Relaxed structures from a DFT study of a free-standing (-101) film of 8 cation layers cut from monoclinic (P21/c) HfO2; with 3 HF taken up on each face per 35 Å² cell

They can include metastable forms, forms that only their symmetry keeps from distorting, and reference structures, such as a clean host or a free molecule. Many lattices were held, and may come from another functional. Learned potentials proposed many of the starting structures, and made any amorphous part.

A film (6 F, 6 H, 16 Hf and 32 O atoms), relaxed in r2SCAN+rVV10:
60
Lattice="5.1829 0 0 0 6.6928 0 0 0 31.8" pbc="T T F"
F 1.308 2.571 7.019
H 4.879 2.952 7.128
O 3.994 3.374 7.232
H 4.177 4.336 7.259
F 4.269 5.924 7.922
H 0.654 0.503 8.099
F 1.816 4.839 8.109
Hf 2.398 2.807 8.665
O 1.283 0.764 8.794
O 3.678 1.362 9.339
Hf 2.868 6.109 9.345
O 3.456 4.164 9.887
O 0.884 3.02 10.035
Hf 0.179 1.134 10.697
O 1.275 5.832 10.824
Hf 4.986 4.317 11.231
O 3.969 6.28 11.151
O 4.375 2.401 11.924
O 1.758 1.3 12.018
Hf 2.365 6.058 12.686
O 1.336 4.094 12.81
O 3.837 4.557 13.076
Hf 2.793 2.594 13.216
O 3.402 0.655 13.882
O 0.809 6.263 13.986
Hf 0.198 4.323 14.641
O 1.239 2.355 14.775
O 3.919 2.827 15.053
Hf 4.957 0.859 15.19
O 1.759 4.53 15.95
O 4.351 5.61 15.85
Hf 2.366 2.588 16.609
O 1.328 0.62 16.746
O 3.831 1.091 17.024
Hf 2.79 5.816 17.159
O 3.4 3.876 17.813
O 0.81 2.792 17.916
Hf 0.201 0.853 18.583
O 1.246 5.583 18.724
O 3.927 6.045 18.989
Hf 4.956 4.081 19.113
O 4.35 2.147 19.781
O 1.783 1.046 19.875
O 1.377 3.861 20.649
Hf 2.394 5.823 20.568
O 3.865 4.308 20.975
Hf 2.77 2.314 21.102
O 3.476 0.428 21.764
O 0.864 5.976 21.911
O 1.087 2.086 22.461
Hf 0.276 4.032 22.455
O 3.874 2.684 23.004
Hf 4.989 0.641 23.134
H 3.245 2.943 23.701
F 4.406 5.303 23.691
F 1.675 4.218 23.879
H 1.587 5.805 24.54
O 1.403 0.075 24.567
H 2.288 0.497 24.672
F 3.9 0.88 24.781

A film (6 F, 6 H, 16 Hf and 32 O atoms), relaxed in r2SCAN+rVV10:
60
Lattice="5.1829 0 0 0 6.6928 0 0 0 31.9" pbc="T T F"
F 1.305 2.582 7.023
H 4.881 2.97 7.117
O 3.99 3.384 7.208
H 4.164 4.349 7.226
F 4.25 5.947 7.882
H 0.663 0.518 8.093
F 1.811 4.847 8.115
Hf 2.408 2.819 8.66
O 1.29 0.772 8.793
O 3.689 1.373 9.333
Hf 2.881 6.12 9.335
O 3.482 4.179 9.868
O 0.905 3.028 10.04
Hf 0.191 1.145 10.696
O 1.291 5.84 10.826
O 3.982 6.29 11.143
Hf 4.997 4.328 11.228
O 4.375 2.416 11.91
O 1.756 1.308 12.032
Hf 2.377 6.067 12.686
O 1.346 4.101 12.818
O 3.851 4.568 13.073
Hf 2.808 2.603 13.219
O 3.436 0.668 13.862
O 0.846 6.267 14.013
Hf 0.213 4.33 14.648
O 1.258 2.357 14.793
O 3.931 2.836 15.053
Hf 4.965 0.866 15.196
O 4.334 5.623 15.828
O 1.737 4.526 15.997
Hf 2.375 2.591 16.627
O 1.333 0.614 16.779
O 3.845 1.098 17.023
Hf 2.813 5.819 17.173
O 3.461 3.888 17.782
O 0.881 2.782 17.998
Hf 0.219 0.841 18.606
O 1.26 5.555 18.773
O 3.921 6.054 18.997
Hf 4.951 4.084 19.143
O 4.292 2.149 19.711
O 1.676 1.027 20.022
Hf 2.34 5.799 20.627
O 1.324 3.79 20.795
O 3.843 4.323 20.963
Hf 2.864 2.32 21.111
O 3.503 0.374 21.694
O 0.881 5.978 22.057
Hf 0.228 4.04 22.574
O 1.369 2.06 22.836
O 4.082 2.533 22.776
Hf 4.847 0.626 23.183
H 1.979 2.117 23.591
F 4.161 5.318 23.603
F 1.26 4.2 24.253
F 3.535 0.844 24.668
O 1.059 0.054 24.816
H 2.005 0.344 24.827
H 1.111 5.767 24.877

A film (6 F, 6 H, 16 Hf and 32 O atoms), relaxed in r2SCAN+rVV10:
60
Lattice="5.1829 0 0 0 6.6928 0 0 0 32" pbc="T T F"
H 3.705 4.391 7.024
H 4.599 3.122 7.074
O 3.653 3.411 7.084
F 0.95 2.617 7.237
F 3.846 5.962 7.646
H 4.574 1.347 8.312
F 1.569 4.838 8.308
Hf 2.26 2.838 8.722
O 1.495 0.932 9.133
O 3.965 1.406 9.068
Hf 2.825 6.117 9.332
O 3.483 4.181 9.841
O 0.924 3.09 10.218
Hf 0.277 1.145 10.797
O 1.259 5.832 10.947
O 3.921 6.368 11.109
Hf 4.935 4.358 11.277
O 4.262 2.44 11.873
O 1.692 1.313 12.209
Hf 2.364 6.072 12.766
O 1.332 4.1 12.917
O 3.856 4.602 13.13
Hf 2.818 2.623 13.301
O 3.495 0.685 13.889
O 0.894 6.263 14.147
Hf 0.228 4.335 14.739
O 1.264 2.359 14.898
O 3.929 2.85 15.123
Hf 4.967 0.872 15.279
O 4.306 5.635 15.885
O 1.715 4.523 16.117
Hf 2.375 2.593 16.723
O 1.337 0.615 16.879
O 3.855 1.106 17.104
Hf 2.819 5.823 17.263
O 3.485 3.895 17.855
O 0.902 2.78 18.113
Hf 0.226 0.842 18.701
O 1.264 5.556 18.872
O 3.923 6.058 19.085
Hf 4.955 4.086 19.236
O 4.284 2.153 19.794
O 1.67 1.026 20.129
Hf 2.342 5.8 20.724
O 1.328 3.791 20.893
O 3.849 4.325 21.055
Hf 2.867 2.321 21.205
O 3.512 0.375 21.785
O 0.889 5.978 22.158
Hf 0.233 4.041 22.67
O 1.373 2.061 22.934
O 4.086 2.534 22.869
Hf 4.851 0.627 23.279
H 1.982 2.12 23.69
F 4.162 5.319 23.696
F 1.26 4.202 24.351
F 3.541 0.846 24.765
O 1.062 0.056 24.917
H 2.008 0.346 24.927
H 1.115 5.769 24.976
